Relaxed surfaces of Ag17Rb2 (Fmmm)

Miller indices refer to the conventional cell with roughly a = 8.1 Å, b = 5.7 Å, c = 80.2 Å. A slab's termination, or an adsorbate's site, needn't be the most stable one. Unless it was free, the lattice is the bulk crystal's, which may come from another functional.

A (100) slab (102 Ag and 12 Rb atoms), relaxed in r2SCAN+rVV10 with the first 38 atoms held:
114
Lattice="5.7315 0 0 -2.8658 40.0746 0 0 0 26.0989" pbc="T T F"
Ag 1.433 0 12.03
Ag 4.299 0 12.03
Ag 1.433 2.886 12.03
Ag 4.299 2.886 12.03
Ag 1.433 5.771 12.03
Ag 4.299 5.771 12.03
Ag 1.433 8.641 12.03
Ag 4.299 8.641 12.03
Ag 1.433 11.481 12.03
Ag 4.299 11.481 12.03
Ag -1.433 28.593 12.03
Ag 1.433 28.593 12.03
Ag -1.433 31.433 12.03
Ag 1.433 31.433 12.03
Ag -1.433 34.303 12.03
Ag 1.433 34.303 12.03
Ag -1.433 37.188 12.03
Ag 1.433 37.188 12.03
Ag 0 1.445 14.069
Ag 2.866 1.446 14.069
Ag 0 4.333 14.069
Ag 2.866 4.333 14.069
Ag 0 7.23 14.069
Ag 2.866 7.223 14.069
Ag 2.866 10.139 14.069
Ag 0 10.166 14.069
Rb 2.866 13.977 14.069
Rb 0 18.061 14.069
Rb 2.866 22.014 14.069
Rb 0 26.097 14.069
Ag 0 29.936 14.069
Ag 2.866 29.908 14.069
Ag 2.866 32.845 14.069
Ag 0 32.852 14.069
Ag 0 35.742 14.069
Ag 2.866 35.742 14.069
Ag 0 38.628 14.069
Ag 2.866 38.629 14.069
Ag 1.441 11.197 7.796
Ag 4.291 11.197 7.796
Ag -1.425 28.878 7.796
Ag 1.425 28.878 7.796
Ag 1.433 0 7.949
Ag 4.299 0 7.949
Ag 1.433 2.852 7.949
Ag 4.298 2.852 7.949
Ag -1.433 37.222 7.949
Ag 1.433 37.222 7.949
Ag 1.434 5.685 7.954
Ag 4.298 5.685 7.954
Ag 1.435 8.472 7.959
Ag 4.297 8.472 7.959
Ag -1.431 31.603 7.959
Ag 1.431 31.603 7.959
Ag -1.432 34.39 7.954
Ag 1.432 34.39 7.954
Rb 0 13.756 9.706
Rb 2.866 26.319 9.706
Ag 0 10.089 9.949
Ag 2.866 29.985 9.949
Ag 0 1.435 9.979
Ag 2.866 1.435 9.98
Ag 0 4.299 9.985
Ag 2.866 4.301 9.985
Ag 0 7.167 9.996
Ag 2.866 7.178 9.998
Ag 2.866 10.134 9.958
Ag 0 29.941 9.958
Ag 0 32.897 9.998
Ag 2.866 32.907 9.996
Ag 0 35.773 9.985
Ag 2.866 35.775 9.985
Ag 0 38.64 9.98
Ag 2.866 38.64 9.979
Rb 2.866 18.02 10.056
Rb 0 22.055 10.056
Ag 1.434 0 16.12
Ag 4.298 0 16.12
Ag 1.434 2.871 16.12
Ag 4.298 2.871 16.12
Ag 1.434 5.737 16.117
Ag 4.297 5.737 16.117
Ag 1.436 8.58 16.105
Ag 4.295 8.58 16.105
Ag -1.429 31.494 16.105
Ag 1.429 31.494 16.105
Ag -1.431 34.338 16.117
Ag 1.431 34.338 16.117
Ag -1.432 37.204 16.12
Ag 1.432 37.204 16.12
Ag 1.431 11.406 16.189
Ag 4.3 11.406 16.189
Ag -1.435 28.668 16.189
Ag 1.435 28.668 16.189
Ag 0 1.426 18.145
Ag 2.866 1.434 18.145
Ag 0 4.271 18.148
Ag 2.866 4.301 18.148
Rb 2.866 17.848 18.054
Rb 0 22.226 18.054
Ag 0 35.774 18.148
Ag 2.866 35.803 18.148
Ag 0 38.641 18.145
Ag 2.866 38.649 18.145
Ag 0 7.089 18.163
Ag 2.866 7.152 18.157
Ag 0 9.874 18.15
Ag 2.866 9.991 18.162
Ag 0 30.084 18.162
Ag 2.866 30.201 18.15
Ag 0 32.922 18.157
Ag 2.866 32.986 18.163
Rb 0 13.215 18.877
Rb 2.866 26.859 18.877

A (101) slab (102 Ag and 12 Rb atoms), relaxed in r2SCAN+rVV10 with the first 42 atoms held:
114
Lattice="5.7315 0 0 0 40.2817 0 0 0 27.9414" pbc="T T F"
Ag 0 7.186 11.874
Ag 2.866 7.193 11.874
Ag 1.433 28.653 12.009
Ag 4.299 28.653 12.009
Ag 0 10.087 12.169
Ag 2.866 10.114 12.172
Ag 1.433 31.478 12.296
Ag 4.299 31.478 12.296
Rb 0 13.906 12.558
Ag 1.433 34.334 12.587
Ag 4.299 34.334 12.587
Ag 1.433 37.204 12.879
Ag 4.299 37.204 12.879
Rb 2.866 17.968 12.971
Ag 1.433 40.075 13.171
Ag 4.299 40.075 13.171
Rb 0 21.901 13.371
Ag 1.433 2.665 13.464
Ag 4.299 2.665 13.464
Ag 1.433 5.535 13.756
Ag 4.299 5.535 13.756
Rb 2.866 25.963 13.785
Ag 1.433 8.39 14.046
Ag 4.299 8.39 14.046
Ag 0 29.754 14.171
Ag 2.866 29.782 14.174
Ag 1.433 11.215 14.334
Ag 4.299 11.215 14.334
Ag 0 32.676 14.468
Ag 2.866 32.683 14.469
Ag 0 35.558 14.762
Ag 2.866 35.558 14.762
Ag 0 38.431 15.054
Ag 2.866 38.43 15.054
Ag 0 1.025 15.347
Ag 2.866 1.026 15.347
Ag 0 3.897 15.639
Ag 2.866 3.897 15.639
Ag 0 6.779 15.933
Ag 2.866 6.772 15.932
Ag 1.433 28.24 16.067
Ag 4.299 28.24 16.067
Rb 2.866 13.531 7.669
Ag 1.44 29.34 7.846
Ag 4.291 29.34 7.846
Ag 2.866 10.195 8.141
Ag 0 10.357 8.15
Ag 1.435 32.046 8.265
Ag 4.297 32.046 8.265
Ag 1.434 34.823 8.547
Ag 4.298 34.823 8.547
Ag 1.433 37.65 8.828
Ag 4.298 37.65 8.828
Rb 0 17.775 8.966
Ag 1.433 0.215 9.126
Ag 4.298 0.215 9.126
Ag 1.433 3.061 9.419
Ag 4.298 3.061 9.419
Rb 2.866 22.023 9.354
Rb 0 26.576 9.482
Ag 1.433 5.886 9.713
Ag 4.298 5.886 9.713
Ag 1.421 8.68 9.952
Ag 4.31 8.68 9.952
Ag 0 30.244 10.086
Ag 2.866 30.206 10.091
Ag 1.439 11.547 10.224
Ag 4.292 11.547 10.224
Ag 0 33.145 10.424
Ag 2.866 33.135 10.425
Ag 0 36.003 10.703
Ag 2.866 36.002 10.702
Ag 0 38.855 10.99
Ag 2.866 38.855 10.99
Ag 0 1.437 11.283
Ag 2.866 1.436 11.285
Ag 0 4.301 11.582
Ag 2.866 4.302 11.582
Ag 2.866 9.635 16.269
Ag 0 9.666 16.263
Ag 1.437 31.103 16.332
Ag 4.295 31.103 16.332
Ag 1.435 33.941 16.651
Ag 4.297 33.941 16.651
Rb 2.866 13.331 16.826
Ag 1.434 36.796 16.945
Ag 4.298 36.796 16.945
Rb 0 17.817 17
Ag 1.433 39.654 17.234
Ag 4.298 39.654 17.234
Rb 2.866 22.018 17.371
Ag 1.433 2.225 17.526
Ag 4.299 2.225 17.526
Ag 1.433 5.071 17.803
Ag 4.299 5.071 17.803
Ag 1.432 7.901 18.164
Ag 4.299 7.901 18.164
Ag 2.866 29.463 18.182
Ag 0 29.59 18.189
Ag 1.425 10.607 18.488
Ag 4.307 10.607 18.488
Ag 2.866 32.299 18.517
Ag 0 32.366 18.529
Rb 0 26.237 18.63
Ag 2.866 35.15 18.81
Ag 0 35.181 18.812
Ag 0 38.023 19.104
Ag 2.866 38.008 19.102
Ag 0 0.576 19.392
Ag 2.866 0.57 19.392
Ag 0 3.399 19.694
Ag 2.866 3.395 19.694
Ag 0 6.207 19.94
Ag 2.866 6.203 19.94

A (101) slab (170 Ag and 20 Rb atoms), relaxed in r2SCAN+rVV10:
190
Lattice="5.7315 0 0 0 40.2817 0 0 0 35.9001" pbc="T T F"
Ag 0 2.41 8.046
Ag 2.866 2.435 8.047
Ag 0 5.198 8.321
Ag 2.866 5.242 8.324
Ag 1.426 29.978 8.336
Ag 4.305 29.978 8.336
Rb 0 14.024 8.402
Ag 0 7.955 8.616
Ag 2.866 8.033 8.628
Ag 1.431 32.669 8.841
Ag 4.301 32.669 8.841
Ag 0 10.692 8.911
Ag 2.866 10.827 8.908
Ag 1.432 35.418 9.185
Ag 4.299 35.418 9.185
Ag 1.432 38.199 9.506
Ag 4.299 38.199 9.506
Rb 2.866 18.262 9.673
Ag 1.435 0.702 9.775
Ag 4.297 0.702 9.775
Rb 2.866 27.19 9.945
Ag 1.434 3.566 10.192
Ag 4.297 3.566 10.192
Rb 0 22.522 10.25
Ag 1.435 6.396 10.513
Ag 4.297 6.396 10.513
Ag 0 30.802 10.599
Ag 2.866 30.841 10.596
Ag 1.437 9.203 10.829
Ag 4.295 9.203 10.829
Ag 1.426 12.03 10.995
Ag 4.306 12.03 10.995
Ag 0 33.71 11.038
Ag 2.866 33.72 11.038
Ag 0 36.548 11.376
Ag 2.866 36.55 11.376
Ag 0 39.39 11.686
Ag 2.866 39.39 11.687
Ag 0 1.922 12.048
Ag 2.866 1.922 12.049
Ag 0 4.772 12.391
Ag 2.866 4.771 12.393
Ag 1.436 29.249 12.48
Ag 4.296 29.249 12.48
Ag 0 7.637 12.72
Ag 2.866 7.629 12.721
Ag 1.433 32.026 12.861
Ag 4.298 32.026 12.861
Ag 2.866 10.544 12.979
Ag 0 10.582 12.981
Rb 2.866 14.293 13.234
Ag 1.432 34.864 13.244
Ag 4.299 34.864 13.244
Ag 1.433 37.71 13.574
Ag 4.299 37.71 13.574
Rb 0 18.438 13.669
Ag 1.433 0.265 13.908
Ag 4.299 0.265 13.908
Rb 0 26.515 14.196
Ag 1.432 3.121 14.255
Ag 4.299 3.121 14.255
Rb 2.866 22.392 14.253
Ag 1.433 5.985 14.585
Ag 4.299 5.985 14.585
Ag 2.866 30.232 14.712
Ag 0 30.265 14.715
Ag 1.433 8.843 14.89
Ag 4.299 8.843 14.89
Ag 0 33.146 15.081
Ag 2.866 33.137 15.08
Ag 1.435 11.646 15.168
Ag 4.296 11.646 15.168
Ag 0 36.019 15.437
Ag 2.866 36.018 15.436
Ag 0 38.879 15.771
Ag 2.866 38.879 15.77
Ag 0 1.459 16.098
Ag 2.866 1.46 16.099
Ag 0 4.336 16.44
Ag 2.866 4.337 16.44
Ag 1.433 28.689 16.599
Ag 4.299 28.689 16.599
Ag 0 7.215 16.769
Ag 2.866 7.224 16.769
Ag 1.433 31.487 16.942
Ag 4.299 31.487 16.942
Ag 0 10.113 17.09
Ag 2.866 10.146 17.096
Ag 1.433 34.338 17.278
Ag 4.299 34.338 17.278
Rb 0 13.869 17.496
Ag 1.433 37.208 17.622
Ag 4.298 37.208 17.622
Rb 2.866 17.964 17.655
Ag 1.433 40.075 17.95
Ag 4.299 40.075 17.95
Rb 0 21.904 18.246
Ag 1.432 2.66 18.278
Ag 4.299 2.66 18.278
Rb 2.866 26 18.404
Ag 1.433 5.53 18.623
Ag 4.299 5.53 18.623
Ag 0 29.722 18.805
Ag 2.866 29.755 18.81
Ag 1.433 8.381 18.958
Ag 4.299 8.381 18.958
Ag 0 32.645 19.131
Ag 2.866 32.654 19.132
Ag 1.433 11.18 19.301
Ag 4.299 11.18 19.301
Ag 0 35.532 19.46
Ag 2.866 35.532 19.46
Ag 0 38.409 19.801
Ag 2.866 38.409 19.802
Ag 0 0.99 20.13
Ag 2.866 0.99 20.129
Ag 2.866 3.85 20.463
Ag 0 3.851 20.464
Ag 1.431 28.222 20.732
Ag 4.301 28.222 20.732
Ag 0 6.732 20.82
Ag 2.866 6.723 20.819
Ag 1.433 31.025 21.01
Ag 4.298 31.025 21.01
Ag 0 9.636 21.188
Ag 2.866 9.604 21.186
Ag 1.433 33.883 21.315
Ag 4.298 33.883 21.315
Rb 0 17.477 21.647
Ag 1.433 36.748 21.645
Ag 4.298 36.748 21.645
Rb 2.866 13.354 21.704
Ag 1.433 39.604 21.992
Ag 4.298 39.604 21.992
Rb 2.866 21.431 22.231
Ag 1.433 2.158 22.326
Ag 4.299 2.158 22.326
Ag 1.433 5.004 22.656
Ag 4.298 5.004 22.656
Rb 0 25.575 22.666
Ag 0 29.324 22.921
Ag 2.866 29.286 22.919
Ag 1.433 7.843 23.039
Ag 4.299 7.843 23.039
Ag 0 32.24 23.18
Ag 2.866 32.231 23.18
Ag 1.43 10.62 23.42
Ag 4.301 10.62 23.42
Ag 0 35.098 23.507
Ag 2.866 35.097 23.509
Ag 0 37.947 23.851
Ag 2.866 37.946 23.853
Ag 0 0.478 24.213
Ag 2.866 0.478 24.214
Ag 0 3.318 24.524
Ag 2.866 3.32 24.524
Ag 0 6.148 24.862
Ag 2.866 6.158 24.862
Ag 1.44 27.838 24.905
Ag 4.291 27.838 24.905
Ag 1.429 30.665 25.071
Ag 4.303 30.665 25.071
Ag 0 9.027 25.304
Ag 2.866 9.066 25.301
Ag 1.431 33.472 25.387
Ag 4.301 33.472 25.387
Rb 2.866 17.347 25.65
Ag 1.432 36.303 25.708
Ag 4.3 36.303 25.708
Rb 0 12.678 25.955
Ag 1.431 39.166 26.125
Ag 4.3 39.166 26.125
Rb 0 21.607 26.227
Ag 1.433 1.67 26.394
Ag 4.298 1.67 26.394
Ag 1.434 4.451 26.715
Ag 4.298 4.451 26.715
Ag 0 29.041 26.992
Ag 2.866 29.176 26.989
Ag 1.435 7.199 27.059
Ag 4.297 7.199 27.059
Ag 0 31.835 27.272
Ag 2.866 31.913 27.284
Rb 2.866 25.844 27.498
Ag 1.439 9.891 27.564
Ag 4.292 9.891 27.564
Ag 0 34.626 27.576
Ag 2.866 34.671 27.579
Ag 0 37.433 27.853
Ag 2.866 37.458 27.854

A (311) slab (170 Ag and 20 Rb atoms), relaxed in r2SCAN+rVV10 with the first 72 atoms held:
190
Lattice="9.5161 0 0 -2.5891 40.0934 0 0 0 29.0447" pbc="T T F"
Ag 5.178 1.37 12.232
Ag -2.169 40.018 12.187
Ag 0.42 2.81 12.276
Ag 5.178 4.256 12.32
Ag 0.42 5.693 12.364
Ag 5.178 7.144 12.409
Ag 0.42 8.562 12.452
Ag 5.178 10.059 12.498
Ag 0.42 11.4 12.539
Rb 5.178 13.896 12.616
Rb 5.178 21.928 12.862
Ag 0.42 28.505 13.064
Ag 5.178 29.819 13.104
Ag 0.42 31.343 13.151
Ag 5.178 32.754 13.194
Ag 0.42 34.212 13.238
Ag 5.178 35.65 13.283
Ag 0.42 37.096 13.327
Ag 5.178 38.536 13.371
Ag 0.42 39.98 13.415
Ag 7.767 1.332 13.46
Ag 3.009 2.772 13.504
Ag 7.767 4.218 13.548
Ag 3.009 5.655 13.592
Ag 7.767 7.113 13.637
Ag 3.009 8.524 13.68
Ag 7.767 10.049 13.727
Ag 3.009 11.363 13.767
Rb 7.767 17.939 13.969
Rb 7.767 25.972 14.215
Ag 3.009 28.467 14.291
Ag -1.749 29.809 14.333
Ag 3.009 31.306 14.379
Ag -1.749 32.723 14.422
Ag 3.009 34.174 14.466
Ag -1.749 35.612 14.511
Ag 3.009 37.058 14.555
Ag -1.749 38.497 14.599
Ag 3.009 39.943 14.643
Ag 0.84 1.295 14.688
Ag 5.598 2.734 14.732
Ag 0.84 4.18 14.776
Ag 5.598 5.618 14.82
Ag 0.84 7.069 14.865
Ag 5.598 8.487 14.908
Ag 0.84 9.983 14.954
Ag 5.598 11.325 14.995
Rb 0.84 13.82 15.072
Rb 0.84 21.853 15.318
Ag 5.598 28.429 15.519
Ag 0.84 29.744 15.56
Ag 5.598 31.268 15.606
Ag 0.84 32.679 15.65
Ag 5.598 34.137 15.694
Ag 0.84 35.574 15.738
Ag 5.598 37.02 15.783
Ag 0.84 38.46 15.827
Ag 3.429 1.256 15.916
Ag 5.598 39.905 15.871
Ag 8.187 2.697 15.96
Ag 3.429 4.143 16.004
Ag 8.187 5.58 16.048
Ag 3.429 7.038 16.093
Ag 8.187 8.449 16.136
Ag 3.429 9.973 16.183
Ag 8.187 11.287 16.223
Rb 3.429 17.864 16.425
Rb 3.429 25.897 16.671
Ag -1.329 28.392 16.747
Ag 3.429 29.733 16.789
Ag -1.329 31.23 16.834
Ag 3.429 32.648 16.878
Ag 0.01 29.056 8.109
Rb 4.275 22.132 8.184
Ag -0.371 31.738 8.307
Ag -0.414 34.494 8.442
Ag -0.424 37.304 8.527
Ag 2.158 0.048 8.614
Ag 2.155 2.89 8.702
Rb 7.097 26.657 8.728
Ag 2.149 5.709 8.797
Ag 2.162 8.473 8.847
Ag 2.534 11.154 8.788
Rb 6.901 17.859 9.204
Ag 2.504 28.915 9.253
Ag 7.113 30.144 9.378
Ag 2.202 31.636 9.454
Ag 6.924 32.993 9.494
Ag 2.178 34.414 9.561
Ag 6.901 35.833 9.593
Ag 4.767 0.018 9.732
Rb 0.281 13.568 9.741
Ag 2.172 37.251 9.653
Ag 6.897 38.679 9.681
Ag -0.035 1.442 9.774
Ag 4.759 2.885 9.83
Ag -0.042 4.291 9.865
Ag 4.755 5.748 9.915
Ag -0.041 7.141 9.947
Ag 4.753 8.563 9.998
Ag 0.109 10.01 10.015
Ag 4.968 11.339 10.046
Rb -0.268 22.196 10.408
Ag 4.94 28.776 10.514
Ag 4.785 31.527 10.58
Ag 0.132 29.94 10.653
Ag 4.746 34.346 10.706
Ag 0.013 32.887 10.783
Ag 4.74 37.203 10.791
Ag 0.008 35.774 10.871
Ag 0.015 38.633 10.947
Ag 4.742 40.07 10.891
Ag 2.601 1.403 11.029
Ag 7.323 2.838 10.985
Ag 2.598 4.267 11.126
Ag 7.319 5.703 11.079
Ag 7.34 8.543 11.141
Ag 2.592 7.159 11.22
Ag 7.444 11.317 11.245
Ag 2.639 10.127 11.285
Rb 2.415 18.146 11.398
Rb 2.633 26.247 11.485
Ag 7.422 28.597 11.785
Ag 2.664 29.929 11.854
Ag 7.341 31.412 11.921
Ag 2.623 32.834 11.962
Ag -2.19 34.279 12.017
Ag 2.614 35.713 12.053
Ag -2.194 37.149 12.104
Ag 2.617 38.59 12.136
Ag -1.353 34.111 16.923
Ag 3.453 35.544 16.958
Ag -1.356 36.989 17.021
Ag 6.04 1.202 17.141
Ag 3.451 38.425 17.053
Ag -1.358 39.857 17.107
Ag 1.232 2.63 17.197
Ag 6.042 4.081 17.224
Ag 1.232 5.494 17.28
Ag 6.049 6.968 17.322
Ag 1.216 8.335 17.348
Ag 5.979 9.884 17.406
Ag 1.17 11.155 17.515
Rb 5.66 13.606 17.598
Rb 6.013 21.871 17.724
Ag 1.156 28.38 18.02
Ag 1.268 31.238 18.018
Ag 6.008 29.738 18.07
Ag 1.253 34.096 18.113
Ag 6.046 32.631 18.176
Ag 1.252 36.953 18.204
Ag 6.037 35.508 18.269
Ag 1.248 39.819 18.293
Ag 3.839 2.589 18.38
Ag 6.032 38.381 18.368
Ag 8.62 1.158 18.457
Ag 8.622 4.027 18.539
Ag 3.844 5.44 18.464
Ag 8.622 6.895 18.648
Ag 3.827 8.276 18.552
Ag 8.516 9.769 18.704
Rb -0.978 17.7 18.707
Ag 3.643 11.082 18.779
Ag 3.761 28.446 19.195
Ag -0.933 29.903 19.225
Ag 3.894 31.221 19.311
Ag -0.915 32.69 19.343
Ag 3.887 34.057 19.377
Ag -0.911 35.51 19.418
Ag 3.876 36.913 19.47
Ag -0.916 38.351 19.512
Ag 1.672 1.096 19.601
Ag 3.87 39.777 19.56
Ag 6.462 2.544 19.65
Ag 1.672 3.925 19.688
Ag 6.464 5.389 19.742
Ag 1.658 6.722 19.796
Ag 6.433 8.207 19.859
Ag 1.566 9.483 19.852
Ag 6.254 10.963 19.925
Rb 7.173 26.948 19.943
Ag 1.628 29.828 20.371
Ag 1.696 32.63 20.452
Ag 1.691 35.465 20.539
Ag 1.684 38.314 20.626
Ag 4.27 1.067 20.715
Rb 0.131 12.403 20.75
Ag 4.27 3.906 20.81
Ag 4.257 6.72 20.911
Ag 4.131 9.499 21.02

A (315) slab (170 Ag and 20 Rb atoms), relaxed in r2SCAN+rVV10 with the first 110 atoms held:
190
Lattice="9.5161 0 0 -3.4293 40.5426 0 0 0 31.3236" pbc="T T F"
Ag 4.758 8.541 12.213
Ag 1.749 33.031 12.238
Ag 2.589 1.243 12.337
Ag 0 10.022 12.44
Rb 6.927 18.038 12.426
Ag 6.507 34.466 12.458
Ag 7.347 2.667 12.556
Ag 4.758 11.349 12.643
Ag 1.749 35.887 12.676
Ag 2.589 4.097 12.775
Ag -0.42 28.636 12.807
Ag -3.009 37.317 12.895
Ag 7.347 5.518 12.993
Rb 0 13.816 13.022
Ag 4.338 29.935 13.007
Ag 1.749 38.741 13.114
Ag 2.589 6.96 13.214
Ag -0.42 31.443 13.238
Ag -3.009 40.17 13.333
Ag 7.347 8.355 13.428
Ag 4.338 32.838 13.452
Ag 5.178 1.057 13.552
Rb 6.927 25.982 13.644
Ag 2.589 9.863 13.659
Ag -0.42 34.28 13.673
Ag 0.42 2.481 13.77
Ag 7.347 11.162 13.858
Ag 4.338 35.701 13.891
Ag 5.178 3.911 13.989
Ag 2.169 28.449 14.022
Ag -0.42 37.131 14.11
Ag 0.42 5.332 14.207
Rb 0 21.76 14.239
Ag 6.927 29.776 14.225
Ag 4.338 38.556 14.328
Ag 5.178 6.767 14.427
Ag 2.169 31.257 14.452
Ag -0.42 39.984 14.547
Ag 0.42 8.169 14.642
Ag -2.589 32.659 14.667
Ag 7.767 0.87 14.766
Ag 5.178 9.649 14.869
Rb 2.589 17.666 14.855
Ag 2.169 34.094 14.887
Ag 3.009 2.294 14.984
Ag 0.42 10.976 15.072
Ag -2.589 35.515 15.105
Ag 7.767 3.724 15.203
Ag 4.758 28.263 15.236
Ag 2.169 36.945 15.324
Ag 3.009 5.146 15.421
Ag 0 29.563 15.435
Rb 5.178 13.444 15.45
Ag -2.589 38.369 15.542
Ag 7.767 6.588 15.642
Ag 4.758 31.07 15.666
Ag 2.169 39.798 15.761
Ag 3.009 7.983 15.856
Ag 0 32.466 15.88
Ag 0.84 0.685 15.98
Ag 7.767 9.491 16.087
Rb 2.589 25.61 16.072
Ag 4.758 33.907 16.101
Ag 5.598 2.108 16.199
Ag 3.009 10.79 16.287
Ag 0 35.329 16.319
Ag 0.84 3.538 16.418
Ag -2.169 28.077 16.451
Ag 4.758 36.759 16.538
Ag 5.598 4.96 16.636
Rb 5.178 21.387 16.668
Ag 2.589 29.404 16.654
Ag 0 38.183 16.757
Ag 0.84 6.395 16.856
Ag -2.169 30.884 16.881
Ag 4.758 39.612 16.976
Ag 5.598 7.797 17.071
Ag 2.589 32.286 17.096
Ag 3.429 0.498 17.195
Ag 0.84 9.277 17.298
Rb 7.767 17.294 17.283
Ag -2.169 33.721 17.316
Ag 8.187 1.922 17.413
Ag 5.598 10.604 17.501
Ag 2.589 35.143 17.534
Ag 3.429 3.352 17.632
Ag 0.42 27.891 17.665
Ag -2.169 36.573 17.753
Ag 8.187 4.774 17.85
Rb 0.84 13.071 17.879
Ag 5.178 29.191 17.864
Ag 2.589 37.996 17.971
Ag 3.429 6.216 18.071
Ag 0.42 30.698 18.095
Ag -2.169 39.426 18.19
Ag 8.187 7.611 18.285
Ag 5.178 32.093 18.309
Ag 6.018 0.313 18.409
Ag 3.429 9.118 18.516
Rb -1.749 25.237 18.501
Ag 0.42 33.535 18.53
Ag 1.26 1.736 18.627
Ag 8.187 10.418 18.715
Ag 5.178 34.957 18.748
Ag 6.018 3.166 18.847
Ag 3.009 27.705 18.879
Ag 0.42 36.387 18.967
Ag 1.26 4.588 19.065
Rb 0.84 21.015 19.097
Ag -1.749 29.032 19.083
Ag -0.817 29.799 7.945
Rb 6.4 27.261 8.405
Ag -1.226 32.427 8.47
Ag -1.268 35.142 8.945
Ag 1.659 29.481 9.084
Ag 6.269 30.698 9.343
Ag -1.279 37.924 9.373
Rb -0.672 22.043 9.57
Ag 1.352 32.162 9.593
Ag 2.14 0.196 9.794
Ag 6.068 33.515 9.804
Ag 1.333 34.908 10.043
Rb 2.16 17.613 10.122
Ag 2.149 3.032 10.231
Ag 4.102 29.196 10.309
Ag 6.049 36.323 10.258
Ag 1.328 37.721 10.482
Ag -0.715 30.343 10.586
Ag 2.136 5.868 10.673
Ag 3.933 31.924 10.711
Ag 6.046 39.146 10.691
Ag 4.758 0.014 10.91
Rb 1.77 26.567 11.003
Ag -0.043 1.441 11.124
Ag 2.12 8.674 11.103
Ag -0.833 33.253 11.063
Ag 3.896 34.705 11.19
Ag 4.77 2.857 11.366
Ag 2.257 11.433 11.479
Ag -0.832 36.112 11.503
Ag -0.043 4.278 11.561
Ag 6.578 28.877 11.56
Ag 3.893 37.537 11.622
Rb 4.224 22.125 11.717
Ag 4.77 5.712 11.799
Ag 1.821 30.179 11.779
Ag -0.832 38.951 11.926
Ag -0.054 7.128 12.001
Ag 6.497 31.649 12.022
Ag 3.892 40.375 12.058
Ag 6.052 6.007 19.285
Ag 3.073 30.512 19.301
Ag 5.203 37.8 19.25
Ag 0.411 39.229 19.378
Ag 1.22 7.376 19.471
Ag -1.764 31.915 19.51
Rb 3.428 17.04 19.578
Ag 8.631 0.103 19.686
Ag 5.98 8.887 19.719
Ag 3.058 33.351 19.741
Ag 3.839 1.525 19.812
Ag -1.76 34.771 19.939
Ag 1.165 10.15 19.995
Ag 8.631 2.948 20.118
Ag 3.845 4.351 20.242
Ag 0.855 28.976 20.195
Ag 3.051 36.193 20.18
Rb 5.695 12.559 20.334
Ag -1.749 37.61 20.393
Ag 8.63 5.778 20.59
Ag 0.878 31.778 20.643
Ag 3.044 39.039 20.609
Ag 3.832 7.153 20.662
Ag -1.754 40.436 20.828
Ag 8.518 8.622 20.995
Ag 6.475 1.332 21.05
Ag 0.865 34.613 21.076
Ag 3.647 9.919 21.225
Ag 1.673 2.7 21.26
Ag 6.475 4.146 21.496
Ag 0.864 37.452 21.509
Ag 1.662 5.463 21.721
Ag 0.855 40.272 21.934
Ag 6.439 6.93 21.954
Ag 1.577 8.193 22.093
Ag 6.252 9.66 22.349
Ag 4.281 2.541 22.373
Ag 4.266 5.326 22.82
Ag 4.133 8.073 23.26
Rb 0.082 10.79 23.519
